Relaxed structures from a DFT study of an O vacancy near the interface of amorphous HfO2 on amorphous InGa3Zn2O8

They can include metastable forms and reference structures, such as a clean host or a free molecule. Learned potentials proposed many of the starting structures, and made any amorphous part.

A periodic cell (Ga30Hf40In10O159Zn20, charge +2), relaxed in r2SCAN:
259
Lattice="11 0 0 0 11 0 0 0 25.96" pbc="T T T"
Ga 0.888 4.821 0.243
O 0.652 1.316 0.371
Ga 1.85 9.326 0.566
O 4.561 5.708 0.732
O 4.315 10.985 0.666
O 0.63 7.974 0.788
O 3.507 8.447 0.916
Zn 4.793 1.883 1.015
O 10.288 5.803 0.979
In 9.739 2.444 1.092
O 7.69 9.968 1.332
Zn 7.288 0.861 1.721
O 1.865 5.501 1.713
O 7.214 5.867 1.711
Zn 7.117 7.969 1.803
In 9.79 9.846 1.835
O 1.041 10.347 1.925
Ga 1.416 1.298 2.12
Zn 5.754 4.578 2.124
Ga 4.527 9.778 2.108
O 3.174 2.027 2.185
O 6.245 2.623 2.154
Ga 0.531 6.773 2.292
O 9.092 7.804 2.308
O 0.608 3.049 2.363
O 9.339 0.876 2.473
Ga 8.92 5.595 2.54
In 3.485 6.782 2.473
O 8.905 3.715 2.567
Zn 2.675 3.839 2.725
O 5.259 8.086 2.863
O 5.775 0.069 2.999
O 1.718 7.87 3.174
O 4.268 4.935 3.395
O 3.348 10.166 3.477
O 10.603 5.803 3.581
Zn 4.057 1.007 3.717
Zn 7.576 2.85 3.655
Ga 1.502 9.68 3.729
Ga 0.196 4.076 3.878
O 1.172 0.774 4.043
O 10.311 9.672 3.994
O 8.171 6.093 4.27
In 10.085 0.825 4.504
In 9.081 7.975 4.477
Ga 6.759 10.679 4.483
O 1.924 4.282 4.574
Ga 5.465 7.924 4.717
O 7.123 8.916 4.696
O 8.016 1.029 4.929
O 3.473 6.944 4.891
O 10.261 2.986 5.027
O 6.603 3.595 5.097
Ga 3.475 5.099 5.173
O 3.684 1.978 5.272
Ga 7.204 5.234 5.527
O 1.624 9.391 5.602
O 5.885 6.475 5.726
O 5.883 0.276 5.99
In 1.892 1.263 5.999
Zn 5.056 2.933 6.149
Ga 2.772 8.099 6.117
O 4.585 8.753 6.35
O 9.734 7.949 6.454
O 10.803 0.366 6.558
Zn 0.008 9.368 6.686
Ga 7.442 1.176 6.766
Ga 10.447 3.447 6.792
O 4.074 4.561 6.851
Ga 4.744 10.442 7.131
O 1.051 2.68 7.3
O 10.514 5.197 7.285
O 7.906 5.268 7.259
O 3.032 0.075 7.415
Zn 5.665 7.294 7.414
O 9.067 2.375 7.54
O 6.278 2.374 7.579
Ga 9.089 6.677 7.607
O 2.035 7.535 7.713
O 8.293 10.822 7.791
Ga 9.906 0.705 8.195
Zn 0.933 5.978 8.175
O 7.381 7.722 8.273
In 7.657 3.669 8.628
O 0.379 9.881 8.687
O 5.743 10.485 8.666
Ga 4.231 4.737 8.758
O 4.539 6.726 8.886
Ga 7.414 9.509 8.875
Ga 2.19 10.394 8.905
Zn 1.865 2.668 8.956
Zn 5.424 1.618 9.222
O 3.793 2.965 9.225
O 10.173 6.981 9.192
O 2.359 5.557 9.541
Ga 2.841 7.476 9.452
O 6.009 4.699 9.631
O 3.436 9.252 9.652
O 1.941 0.835 9.986
O 9.917 1.122 10.028
Ga 10.681 8.722 10
O 7.155 2.116 10.073
O 8.905 9.406 10.143
In 6.291 6.732 10.209
O 8.861 4.263 10.311
O 6.377 8.91 10.538
Ga 9.509 5.955 10.631
O 1.31 7.866 10.62
O 1.164 3.256 10.662
Ga 4.835 10.001 10.73
O 4.79 0.825 10.853
Ga 8.316 1.081 11.044
Zn 0.491 0.345 11.099
O 8.12 6.92 11.241
In 3.231 2.07 11.312
Ga 1.8 4.96 11.26
Zn 7.159 3.593 11.482
In 10.33 3.086 11.673
O 10.902 5.355 11.675
Ga 7.917 8.876 11.692
O 3.367 4.096 11.834
O 5.003 6.771 11.884
O 10.973 9.573 11.861
O 7.673 10.812 12.206
O 8.456 2.397 12.416
Ga 4.636 5.151 12.543
Ga 1.059 8.099 12.521
O 4.542 9.587 12.499
O 10.79 1.161 12.677
O 2.062 6.366 12.806
O 6.111 4.133 12.938
O 2.543 1.015 12.971
Zn 5.607 8.149 13.2
O 0.729 3.617 13.366
O 7.518 8.349 13.404
Zn 10.113 10.413 13.397
O 10.544 7.44 13.479
Zn 3.319 10.349 13.676
Hf 0.279 5.547 13.802
Hf 7.09 0.665 14.088
O 2.046 8.691 14.073
Hf 1.126 1.798 14.173
O 4.198 5.276 14.409
Zn 8.735 7.254 14.419
O 5.364 1.875 14.454
O 9.47 5.281 14.636
Hf 3.137 7.02 14.723
O 8.709 10.573 14.714
Hf 5.532 3.862 14.959
O 4.891 7.967 15
O 0.388 10.941 15.109
O 1.525 5.826 15.35
O 5.964 10.577 15.338
O 7.95 2.005 15.365
O 10.488 2.34 15.361
O 2.485 2.313 15.591
O 3.147 10.608 15.619
Hf 9.02 3.764 15.84
O 7.062 4.754 15.781
Hf 9.607 0.734 16.095
Hf 4.474 1.065 16.161
O 7.907 7.606 16.239
Hf 1.449 9.557 16.248
Hf 6.166 8.822 16.475
O 4.761 3.248 16.699
O 2.663 7.697 16.654
O 10.91 7.912 16.659
O 0.178 4.173 16.974
Hf 1.96 3.077 17.344
Hf 0.964 6.263 17.27
O 5.457 7.144 17.538
O 10.289 10.335 17.47
O 5.889 1.082 17.617
O 8.72 4.474 17.619
Hf 7.044 5.779 17.646
O 9.334 1.832 17.834
Hf 9.201 8.452 17.758
O 7.6 9.748 17.753
O 3.377 1.692 18.026
O 5.019 9.6 18.042
O 2.104 10.047 17.991
O 2.39 4.913 18.126
O 0.805 1.925 18.516
Hf 3.739 8.017 18.499
Hf 5.282 2.754 18.75
O 8.294 6.896 18.765
Hf 10.197 3.633 18.855
O 6.121 4.585 18.853
O 10.848 5.734 18.936
O 1.711 7.468 19.026
Hf 10.121 0.467 19.2
Hf 6.472 10.903 19.242
Hf 2.757 0.369 19.464
O 10.215 8.41 19.531
O 6.96 2.022 19.762
O 3.902 6.458 19.82
O 4.697 0.882 20.051
Hf 1.826 5.616 20.072
O 3.301 9.397 20.138
O 8.448 10.737 20.079
O 8.901 4.473 20.176
O 0.787 10.831 20.215
O 0.8 3.88 20.335
O 9.861 2.084 20.47
O 4.348 3.457 20.452
Hf 9.512 6.434 20.467
Hf 0.959 8.783 20.58
O 6.209 9.72 20.964
O 2.415 1.646 21.112
Hf 7.712 3.175 21.246
Hf 4.724 5.302 21.346
O 0.455 6.777 21.312
O 8.146 7.665 21.334
Hf 0.574 2.247 21.556
O 6.695 4.885 21.799
Hf 8.177 9.602 21.823
O 2.669 5.538 21.878
Hf 4.426 9.018 21.921
Hf 4.277 1.994 22.026
O 10.358 9.447 21.95
O 5.355 7.161 22.09
O 2.322 8.42 22.182
O 9.171 5.635 22.422
O 6.284 2.12 22.484
O 4.244 10.944 22.528
Hf 7.299 6.64 22.937
O 8.733 2.795 22.956
O 4.303 3.952 22.956
O 0.495 3.453 23.128
O 0.49 0.907 23.228
Hf 1.656 6.769 23.175
O 7.298 8.659 23.503
O 8.737 10.733 23.497
Hf 10.721 10.135 23.786
Hf 9.672 4.375 23.908
O 3.201 1.702 24.024
O 0.325 8.178 23.995
O 4.335 8.912 24.04
Hf 7.138 2.169 24.407
O 3.152 6.356 24.447
O 5.853 5.918 24.456
O 0.341 5.77 24.552
Hf 3.946 10.852 24.578
O 6.1 0.278 24.665
Hf 1.299 2.181 24.673
O 8.553 6.454 24.693
Hf 4.18 4.457 24.866
O 1.945 10.254 24.954
O 8.059 3.878 25.098
Hf 7.535 9.95 25.164
O 5.453 2.962 25.413
Hf 10.202 7.335 25.446
Hf 4.705 7.434 25.374
O 10.703 3.48 25.534
O 2.358 3.807 25.507
O 9.641 9.397 25.55
Zn 7.237 5.448 25.825
O 8.234 1.234 25.876
O 6.375 8.341 25.952

A periodic cell (Ga30Hf40In10O159Zn20, charge +2), relaxed in HSE06:
259
Lattice="11 0 0 0 11 0 0 0 25.96" pbc="T T T"
Ga 0.892 4.828 0.227
O 0.665 1.321 0.381
Ga 1.854 9.323 0.573
O 4.566 5.717 0.724
O 4.333 10.984 0.666
O 0.64 7.969 0.784
O 3.516 8.45 0.911
Zn 4.795 1.885 1.022
O 10.293 5.812 0.971
In 9.76 2.44 1.102
O 7.71 9.972 1.316
Zn 7.303 0.86 1.707
O 1.869 5.497 1.697
O 7.228 5.86 1.711
Zn 7.126 7.965 1.799
In 9.79 9.846 1.845
O 1.036 10.341 1.93
Ga 1.421 1.29 2.131
Zn 5.763 4.58 2.133
Ga 4.533 9.78 2.107
O 3.174 2.024 2.192
O 6.254 2.619 2.157
Ga 0.542 6.765 2.283
O 9.097 7.814 2.319
O 0.615 3.033 2.378
O 9.354 0.874 2.478
Ga 8.933 5.592 2.542
In 3.491 6.782 2.454
O 8.918 3.714 2.561
Zn 2.67 3.841 2.72
O 5.254 8.087 2.861
O 5.782 0.063 3.001
O 1.735 7.861 3.156
O 4.261 4.949 3.382
O 3.346 10.169 3.462
O 10.618 5.789 3.563
Zn 4.055 1.003 3.719
Zn 7.588 2.849 3.653
Ga 1.511 9.668 3.724
Ga 0.204 4.069 3.881
O 10.304 9.672 3.993
O 1.177 0.762 4.057
O 8.198 6.094 4.273
In 10.095 0.816 4.507
In 9.073 7.986 4.478
Ga 6.765 10.679 4.481
O 1.932 4.288 4.57
Ga 5.465 7.92 4.711
O 7.121 8.916 4.68
O 8.029 1.016 4.935
O 3.487 6.949 4.893
O 10.282 2.976 5.031
O 6.608 3.613 5.081
Ga 3.476 5.109 5.161
O 3.695 1.951 5.293
Ga 7.22 5.242 5.524
O 1.623 9.365 5.588
O 5.907 6.486 5.721
O 5.896 0.266 5.991
In 1.901 1.252 6.002
Zn 5.068 2.94 6.144
Ga 2.787 8.1 6.117
O 4.595 8.754 6.342
O 9.736 7.944 6.446
O 10.804 0.356 6.564
Zn 0.019 9.362 6.69
Ga 7.446 1.163 6.764
Ga 10.467 3.44 6.792
O 4.085 4.57 6.835
Ga 4.756 10.438 7.13
O 7.933 5.263 7.247
O 1.059 2.654 7.301
O 10.54 5.188 7.282
O 3.037 0.049 7.408
Zn 5.682 7.298 7.411
O 9.08 2.382 7.54
O 6.302 2.373 7.572
Ga 9.114 6.666 7.598
O 2.063 7.527 7.71
O 8.297 10.826 7.796
Ga 9.9 0.72 8.184
Zn 0.951 5.981 8.175
O 7.394 7.718 8.272
In 7.669 3.673 8.62
Ga 4.253 4.742 8.743
O 0.416 9.855 8.693
O 5.757 10.469 8.657
Zn 1.896 2.658 8.949
O 4.554 6.729 8.888
Ga 7.431 9.499 8.872
Ga 2.212 10.389 8.912
Zn 5.447 1.631 9.227
O 3.814 2.976 9.216
O 10.187 6.972 9.188
Ga 2.857 7.472 9.448
O 2.38 5.556 9.54
O 6.029 4.716 9.597
O 3.446 9.247 9.672
O 1.957 0.831 9.988
O 9.924 1.107 10.014
Ga 10.703 8.708 9.996
O 7.171 2.131 10.08
O 8.926 9.389 10.136
In 6.305 6.732 10.205
O 8.877 4.27 10.286
O 6.398 8.909 10.533
Ga 9.524 5.949 10.624
O 1.327 7.846 10.622
O 1.183 3.258 10.651
Ga 4.857 9.998 10.728
O 4.787 0.818 10.833
Ga 8.338 1.104 11.047
Zn 0.487 0.333 11.078
O 8.132 6.914 11.223
In 3.245 2.061 11.309
Ga 1.825 4.954 11.254
Zn 7.214 3.615 11.485
In 10.377 3.091 11.669
O 10.916 5.345 11.672
Ga 7.937 8.874 11.676
O 3.387 4.083 11.822
O 5.042 6.745 11.891
O 10.994 9.555 11.854
O 7.707 10.829 12.207
O 8.528 2.431 12.386
Ga 4.655 5.129 12.541
Ga 1.077 8.082 12.516
O 4.596 9.596 12.501
O 10.83 1.153 12.674
O 2.08 6.345 12.805
O 6.122 4.103 12.932
O 2.58 1.023 12.976
Zn 5.636 8.137 13.199
O 0.759 3.609 13.359
O 7.553 8.349 13.384
Zn 10.15 10.414 13.396
O 10.573 7.424 13.48
Zn 3.346 10.341 13.66
Hf 0.3 5.535 13.799
Hf 7.109 0.617 14.109
O 2.08 8.67 14.058
Hf 1.151 1.792 14.169
O 4.22 5.252 14.403
Zn 8.757 7.252 14.418
O 5.399 1.847 14.466
O 9.496 5.263 14.636
Hf 3.157 6.996 14.721
O 8.743 10.555 14.72
Hf 5.557 3.837 14.953
O 4.911 7.936 14.997
O 0.415 10.931 15.119
O 7.989 1.978 15.351
O 10.523 2.335 15.362
O 1.539 5.822 15.351
O 5.985 10.548 15.354
O 2.502 2.297 15.6
O 3.175 10.595 15.607
Hf 9.045 3.748 15.839
O 7.085 4.724 15.778
Hf 9.637 0.728 16.09
Hf 4.489 1.059 16.17
O 7.921 7.593 16.243
Hf 1.496 9.543 16.235
Hf 6.17 8.795 16.494
O 4.789 3.216 16.689
O 2.683 7.685 16.653
O 10.929 7.91 16.67
O 0.194 4.171 16.979
Hf 1.964 3.066 17.345
Hf 0.975 6.256 17.272
O 5.472 7.118 17.546
O 10.255 10.33 17.482
O 5.893 1.056 17.628
O 8.747 4.472 17.61
Hf 7.069 5.758 17.643
O 9.357 1.835 17.824
Hf 9.21 8.441 17.765
O 7.588 9.706 17.778
O 3.39 1.695 18.034
O 2.108 10.057 17.978
O 2.395 4.903 18.127
O 5.02 9.569 18.051
O 0.815 1.918 18.516
Hf 3.754 7.987 18.508
Hf 5.295 2.733 18.754
O 6.151 4.548 18.826
O 8.31 6.879 18.766
Hf 10.212 3.628 18.859
O 10.868 5.723 18.945
O 1.727 7.454 19.024
Hf 10.13 0.469 19.198
Hf 6.478 10.882 19.25
Hf 2.764 0.36 19.462
O 10.226 8.389 19.536
O 6.965 2.003 19.775
O 3.906 6.431 19.829
O 4.701 0.869 20.053
Hf 1.832 5.605 20.073
O 3.305 9.384 20.134
O 8.459 10.726 20.078
O 8.913 4.462 20.175
O 0.796 10.819 20.206
O 0.812 3.868 20.338
O 9.882 2.077 20.467
O 4.382 3.452 20.462
Hf 9.522 6.425 20.466
Hf 0.965 8.773 20.58
O 6.223 9.714 20.973
O 2.425 1.639 21.11
Hf 7.704 3.18 21.246
O 0.468 6.773 21.312
O 8.161 7.659 21.337
Hf 4.719 5.297 21.371
Hf 0.586 2.238 21.559
O 6.696 4.892 21.797
Hf 8.194 9.594 21.822
O 2.667 5.529 21.883
Hf 4.434 9.02 21.923
Hf 4.286 1.987 22.026
O 10.375 9.444 21.951
O 5.358 7.161 22.088
O 2.333 8.413 22.176
O 9.171 5.627 22.42
O 6.288 2.128 22.493
O 4.254 10.942 22.535
O 8.73 2.797 22.948
Hf 7.306 6.641 22.933
O 4.301 3.944 22.962
O 0.494 3.438 23.134
O 0.501 0.903 23.236
Hf 1.666 6.771 23.172
O 7.308 8.658 23.497
O 8.755 10.716 23.499
Hf 10.735 10.13 23.787
Hf 9.679 4.368 23.901
O 3.204 1.694 24.029
O 0.341 8.178 23.997
O 4.342 8.915 24.038
Hf 7.139 2.18 24.413
O 3.163 6.358 24.444
O 0.347 5.769 24.545
O 5.857 5.922 24.453
Hf 3.957 10.851 24.582
O 6.119 0.281 24.67
Hf 1.306 2.181 24.68
O 8.565 6.466 24.684
Hf 4.184 4.464 24.867
O 1.96 10.255 24.968
O 8.06 3.892 25.075
Hf 7.549 9.943 25.155
O 5.453 2.971 25.419
Hf 10.215 7.335 25.442
Hf 4.714 7.437 25.37
O 10.707 3.481 25.541
O 2.361 3.809 25.499
O 9.655 9.392 25.549
Zn 7.255 5.463 25.817
O 8.249 1.263 25.88
O 6.383 8.341 25.95

A periodic cell (Ga30Hf40In10O159Zn20), relaxed in HSE06:
259
Lattice="11 0 0 0 11 0 0 0 25.96" pbc="T T T"
O 6.243 8.431 0.014
Ga 0.857 4.848 0.161
O 0.652 1.347 0.398
Ga 1.793 9.362 0.553
O 4.504 5.753 0.729
O 4.285 10.993 0.657
O 0.474 8.094 0.842
O 10.265 5.836 0.92
O 3.424 8.463 0.907
Zn 4.775 1.889 0.998
In 9.772 2.443 1.111
O 7.723 9.974 1.278
O 1.82 5.514 1.641
Zn 7.308 0.854 1.686
O 7.175 5.848 1.695
Zn 7.072 7.969 1.769
In 9.788 9.797 1.82
O 1.041 10.368 1.938
Ga 1.414 1.285 2.148
O 6.23 2.609 2.135
Zn 5.715 4.571 2.099
Ga 4.493 9.772 2.086
O 3.16 2.03 2.188
Ga 0.504 6.766 2.25
O 9.004 7.779 2.334
O 0.6 3.028 2.392
O 9.358 0.85 2.461
O 8.898 3.725 2.538
Ga 8.886 5.611 2.526
In 3.46 6.763 2.452
Zn 2.62 3.849 2.696
O 5.211 8.075 2.853
O 5.77 0.041 2.965
O 1.715 7.838 3.135
O 4.226 4.919 3.365
O 10.587 5.788 3.528
O 3.334 10.164 3.465
Zn 7.569 2.85 3.624
Zn 4.058 1.005 3.703
Ga 1.502 9.638 3.717
Ga 0.164 4.069 3.887
O 10.296 9.62 3.959
O 1.161 0.731 4.059
O 8.179 6.051 4.278
In 10.079 0.774 4.495
O 1.897 4.306 4.547
In 9.044 7.949 4.489
Ga 6.733 10.638 4.454
Ga 5.436 7.873 4.707
O 7.09 8.876 4.664
O 8.007 0.968 4.899
O 3.47 6.913 4.882
O 10.246 2.95 5.013
O 6.575 3.586 5.049
Ga 3.46 5.07 5.163
O 3.677 1.918 5.291
Ga 7.214 5.194 5.535
O 1.622 9.308 5.582
O 5.892 6.434 5.71
O 5.863 0.216 5.965
In 1.911 1.117 5.999
Ga 2.772 8.034 6.143
Zn 5.056 2.903 6.153
O 4.585 8.685 6.341
O 9.731 7.864 6.444
O 10.793 0.271 6.524
Ga 7.445 1.099 6.73
Zn 0.026 9.266 6.707
Ga 10.49 3.363 6.785
O 4.073 4.532 6.834
Ga 4.742 10.366 7.12
O 1.089 2.57 7.241
O 7.947 5.195 7.246
O 10.559 5.101 7.294
Zn 5.662 7.216 7.417
O 3.025 10.961 7.421
O 6.342 2.338 7.523
O 9.107 2.295 7.518
Ga 9.139 6.596 7.64
O 2.074 7.432 7.725
O 8.287 10.729 7.714
Ga 9.892 0.592 8.151
O 7.387 7.626 8.248
Zn 0.926 5.907 8.276
In 7.741 3.603 8.619
O 0.41 9.774 8.65
O 5.785 10.414 8.614
Zn 2.01 2.566 8.837
Ga 4.237 4.686 8.78
Ga 7.448 9.409 8.836
O 4.575 6.641 8.909
Ga 2.184 10.292 8.957
Zn 5.486 1.5 9.145
O 3.909 2.865 9.136
O 10.227 6.862 9.215
Ga 2.865 7.375 9.486
O 6.04 4.619 9.629
O 2.397 5.436 9.564
O 3.499 9.163 9.593
O 1.989 0.753 9.97
O 9.839 0.975 9.955
O 7.18 2.036 10
O 8.94 9.284 10.036
Ga 10.749 8.719 10.065
In 6.356 6.647 10.219
O 8.754 4.191 10.406
O 6.433 8.851 10.509
O 1.314 3.042 10.577
O 1.396 7.846 10.642
Ga 9.602 5.791 10.681
Ga 4.863 9.897 10.702
O 4.883 0.726 10.819
Ga 8.294 1.001 10.987
Zn 0.422 1.338 10.988
In 3.338 1.996 11.213
O 8.205 6.844 11.185
Zn 6.976 3.563 11.335
Ga 1.771 4.667 11.288
Ga 8.019 8.753 11.628
O 3.506 4.048 11.715
O 0.091 5.405 11.675
O 5.069 6.707 11.871
O 10.935 9.422 11.882
O 7.998 10.645 12.204
O 4.546 9.471 12.447
O 7.906 2.072 12.53
Ga 4.65 5.12 12.581
Ga 1.054 8.034 12.56
O 10.706 1.406 12.801
O 2.66 0.946 12.887
O 6.197 4.182 12.944
In 9.537 3.307 12.989
O 2.136 6.406 12.988
Zn 10.004 10.55 13.077
Zn 5.678 8.095 13.179
O 1.285 3.678 13.304
O 7.579 8.282 13.343
O 10.581 7.284 13.532
Zn 3.333 10.236 13.62
Hf 0.407 5.45 13.857
Hf 7.306 0.751 14.117
Hf 1.4 1.872 14.093
O 2.027 8.674 14.149
O 4.354 5.271 14.453
Zn 8.901 7.469 14.475
O 5.622 2.02 14.717
O 8.905 10.673 14.716
Hf 3.182 6.951 14.772
Hf 5.841 4.021 15.009
O 4.931 7.955 14.979
O 0.616 0.037 15.144
O 8.357 2.115 15.277
O 6.072 10.598 15.298
O 1.739 5.594 15.434
O 2.816 2.311 15.533
O 10.991 2.486 15.545
O 7.457 4.956 15.639
O 10.185 5.624 15.557
O 3.29 10.533 15.558
Hf 9.916 0.815 16.044
Hf 4.546 0.967 16.125
Hf 9.25 3.897 16.061
O 7.972 7.818 16.144
Hf 1.505 9.501 16.164
Hf 6.178 8.824 16.432
O 2.659 7.679 16.639
O 10.959 8.005 16.673
O 5.454 3.959 17.018
Hf 0.73 6.158 17.104
Hf 1.837 3.002 17.187
O 0.037 4.073 17.265
O 10.228 10.339 17.43
O 5.936 1.196 17.595
O 5.498 7.16 17.55
Hf 9.152 8.454 17.731
O 9.519 1.838 17.826
O 8.489 4.253 17.835
Hf 6.859 5.605 17.787
O 7.543 9.704 17.844
O 3.514 1.91 17.906
O 4.984 9.679 17.945
O 2.211 10.026 17.912
O 2.252 4.823 18.054
Hf 3.672 8.092 18.444
O 1.053 1.669 18.457
O 8.269 6.826 18.682
Hf 5.3 2.836 18.788
Hf 10.104 3.627 19.041
O 10.787 5.755 18.975
O 1.663 7.505 19.022
Hf 10.117 0.395 19.179
Hf 6.431 10.93 19.189
Hf 2.711 0.463 19.309
O 6.133 4.744 19.43
O 10.147 8.438 19.539
O 3.847 6.457 19.684
O 6.936 2.089 19.784
Hf 1.798 5.619 19.948
O 4.655 0.921 19.967
O 3.282 9.424 20.107
O 8.403 10.793 20.069
O 0.795 10.782 20.169
O 0.799 3.837 20.333
O 9.947 2.018 20.43
O 4.245 3.438 20.448
O 8.914 4.519 20.384
Hf 9.472 6.52 20.476
Hf 0.969 8.77 20.535
O 6.165 9.763 20.905
O 2.402 1.574 21.103
Hf 4.738 5.34 21.195
Hf 7.531 3.295 21.282
O 0.414 6.79 21.299
O 8.063 7.703 21.326
Hf 0.6 2.205 21.546
O 2.67 5.597 21.764
Hf 8.116 9.65 21.782
Hf 4.399 9.061 21.872
O 10.293 9.46 21.931
Hf 4.225 2.012 22.007
O 6.626 4.945 22
O 5.291 7.197 22.013
O 2.295 8.444 22.148
O 6.225 2.157 22.513
O 4.271 10.973 22.533
O 9.129 5.782 22.561
O 8.695 2.803 22.872
O 4.24 3.972 22.909
Hf 7.226 6.723 22.976
O 0.505 3.431 23.11
Hf 1.639 6.78 23.09
O 0.454 0.913 23.24
O 7.122 8.768 23.432
O 8.688 10.744 23.475
Hf 10.675 10.136 23.747
Hf 9.7 4.318 23.798
O 3.177 1.707 24.012
O 0.353 8.206 23.986
O 4.256 8.927 24.016
Hf 7.107 2.235 24.417
O 3.093 6.36 24.42
O 0.292 5.783 24.489
O 5.778 5.984 24.468
Hf 3.939 10.86 24.566
O 6.101 0.332 24.71
Hf 1.29 2.167 24.683
Hf 4.144 4.496 24.79
O 8.378 6.806 24.796
O 8.035 4.008 24.953
O 1.929 10.31 24.963
Hf 7.502 9.938 25.12
O 5.431 3.024 25.408
Hf 10.179 7.353 25.39
Hf 4.615 7.465 25.372
O 10.671 3.486 25.505
O 2.328 3.821 25.46
O 9.618 9.436 25.49
Zn 7.231 5.525 25.79
O 8.236 1.375 25.886
